Relaxed structures: Fm-3m Ar(110) on Pbcn MgTe2O5(001)

4 cells of Ar(110) on 1 of MgTe2O5(001), with [1-10] along [100]; the film is strained by +2.3% and −1.4% in the plane and −0.5% along its normal. The learned potential PET-MAD placed the film on the substrate, for up to three pairs of terminations. DFT then relaxed up to 6 Å on each side of the interface, with the rest of the substrate held and the rest of the film rigid, and the same atoms of each slab alone.

The interface (Ar40Mg14O70Te28), relaxed in r2SCAN+rVV10:
152
Lattice="7.2171 0 0 0 10.5865 0 0 0 53.76" pbc="T T F"
Te 6.075 3.821 7.042
Te 4.749 9.116 7.04
O 4.499 4.698 7.385
O 6.326 9.992 7.382
O 5.9 2.233 8.034
O 4.917 7.529 8.033
O 0.078 4.672 8.259
O 3.526 9.963 8.259
Mg 0.074 0.663 8.579
Mg 3.531 5.957 8.579
O 1.459 2.101 8.79
O 2.141 7.391 8.795
O 2.524 4.588 9.624
O 1.083 9.883 9.626
Te 0.975 3.573 9.805
Te 2.631 8.864 9.807
Te 4.531 1.651 9.898
Te 6.293 6.943 9.898
O 6.136 0.743 10.234
O 4.688 6.036 10.236
O 4.928 3.147 10.968
O 5.9 8.439 10.97
O 3.588 0.653 11.357
Mg 3.588 4.689 11.387
O 0.022 5.948 11.355
Mg 0.018 9.984 11.388
O 2.184 3.142 11.779
O 1.425 8.435 11.779
O 1.075 0.698 12.562
O 2.534 5.991 12.562
Te 2.648 1.641 12.823
Te 0.96 6.934 12.823
Te 6.257 3.653 12.892
Te 4.569 8.946 12.892
O 4.683 4.596 13.152
O 6.142 9.889 13.152
O 5.841 2.166 13.947
O 4.985 7.459 13.947
Mg 0 0.598 14.342
O 0 4.642 14.342
Mg 3.609 5.891 14.342
O 3.609 9.936 14.342
O 1.376 2.166 14.737
O 2.232 7.459 14.737
O 2.534 4.596 15.532
O 1.075 9.889 15.532
Te 0.96 3.653 15.792
Te 2.648 8.946 15.792
Te 4.569 1.641 15.861
Te 6.257 6.934 15.861
O 6.142 0.698 16.122
O 4.683 5.991 16.122
O 4.985 3.128 16.917
O 5.841 8.421 16.917
O 3.609 0.651 17.312
Mg 3.609 4.695 17.312
O 0 5.944 17.312
Mg 0 9.989 17.312
O 2.232 3.128 17.707
O 1.376 8.421 17.707
O 1.075 0.698 18.501
O 2.534 5.991 18.501
Te 2.648 1.641 18.762
Te 6.257 3.653 18.831
Te 0.96 6.934 18.762
Te 4.569 8.946 18.831
O 4.683 4.596 19.092
O 6.142 9.889 19.092
O 5.841 2.166 19.886
O 4.985 7.459 19.886
Mg 0 0.598 20.282
O 0 4.642 20.282
Mg 3.609 5.891 20.282
O 3.609 9.936 20.282
O 1.376 2.166 20.677
O 2.232 7.459 20.677
O 2.534 4.596 21.471
O 1.075 9.889 21.471
Te 0.96 3.653 21.732
Te 2.648 8.946 21.732
Te 4.569 1.641 21.801
Te 6.257 6.934 21.801
O 6.133 0.674 22.036
O 4.692 5.968 22.037
O 5.051 3.126 22.838
O 5.775 8.42 22.838
Mg 3.64 4.685 23.236
Mg 7.186 9.979 23.235
O 3.632 0.66 23.277
O 7.193 5.954 23.278
O 2.301 3.14 23.674
O 1.307 8.434 23.675
O 1.072 0.757 24.377
O 2.536 6.05 24.378
Te 2.683 1.637 24.72
Te 0.926 6.93 24.72
Te 6.244 3.565 24.843
Te 4.582 8.857 24.842
O 4.705 4.585 24.999
O 6.12 9.878 24.997
O 5.74 2.09 25.825
O 5.087 7.383 25.824
Mg 7.142 0.655 26.047
Mg 3.684 5.949 26.048
O 7.113 4.633 26.404
O 3.713 9.928 26.401
O 1.268 2.193 26.669
O 2.343 7.488 26.669
O 2.708 4.613 27.157
O 0.9 9.904 27.154
Te 1.138 3.802 27.601
Te 2.472 9.098 27.6
Ar 3.843 1.732 29.056
Ar 7.04 7.008 29.082
Ar 0.039 0.955 29.959
Ar 3.616 6.259 29.953
Ar 1.875 3.636 31.656
Ar 5.512 3.686 31.682
Ar 5.44 8.948 31.714
Ar 1.862 8.961 31.67
Ar 3.704 1.028 33.46
Ar 0.119 6.306 33.462
Ar 0.096 1.011 33.58
Ar 3.715 6.296 33.583
Ar 1.921 3.657 35.359
Ar 5.53 3.657 35.359
Ar 1.921 8.95 35.359
Ar 5.53 8.95 35.359
Ar 0.117 1.01 37.18
Ar 3.725 1.01 37.18
Ar 0.117 6.304 37.18
Ar 3.725 6.304 37.18
Ar 1.921 3.657 39.002
Ar 5.53 3.657 39.002
Ar 1.921 8.95 39.002
Ar 5.53 8.95 39.002
Ar 0.117 1.01 40.823
Ar 3.725 1.01 40.823
Ar 0.117 6.304 40.823
Ar 3.725 6.304 40.823
Ar 1.913 3.653 42.782
Ar 5.521 3.653 42.782
Ar 1.913 8.946 42.782
Ar 5.521 8.946 42.782
Ar 0.109 1 44.699
Ar 3.718 1 44.699
Ar 0.109 6.294 44.699
Ar 3.718 6.294 44.699
Ar 1.91 3.653 46.59
Ar 5.519 3.653 46.59
Ar 1.91 8.946 46.59
Ar 5.519 8.946 46.59

The strained slab of Fm-3m Ar(110) alone (Ar40), relaxed in r2SCAN+rVV10:
40
Lattice="7.2171 0 0 0 10.5865 0 0 0 30.24" pbc="T T F"
Ar 0.131 0.801 6.634
Ar 3.749 0.806 6.632
Ar 0.151 6.484 6.628
Ar 3.763 6.485 6.637
Ar 1.941 3.638 8.254
Ar 5.544 3.641 8.255
Ar 1.947 8.936 8.743
Ar 5.557 8.932 8.751
Ar 0.15 1.145 10.41
Ar 3.764 1.147 10.412
Ar 0.16 6.152 10.409
Ar 3.769 6.152 10.415
Ar 2.014 3.655 12.381
Ar 5.623 3.655 12.381
Ar 2.014 8.948 12.381
Ar 5.623 8.948 12.381
Ar 0.21 1.008 14.202
Ar 3.819 1.008 14.202
Ar 0.21 6.302 14.202
Ar 3.819 6.302 14.202
Ar 2.014 3.655 16.024
Ar 5.623 3.655 16.024
Ar 2.014 8.948 16.024
Ar 5.623 8.948 16.024
Ar 0.21 1.008 17.845
Ar 3.819 1.008 17.845
Ar 0.21 6.302 17.845
Ar 3.819 6.302 17.845
Ar 2.006 3.651 19.804
Ar 5.614 3.651 19.804
Ar 2.006 8.944 19.804
Ar 5.614 8.944 19.804
Ar 0.202 0.999 21.721
Ar 3.811 0.999 21.721
Ar 0.202 6.292 21.721
Ar 3.811 6.292 21.721
Ar 2.003 3.651 23.612
Ar 5.612 3.651 23.612
Ar 2.003 8.944 23.612
Ar 5.612 8.944 23.612
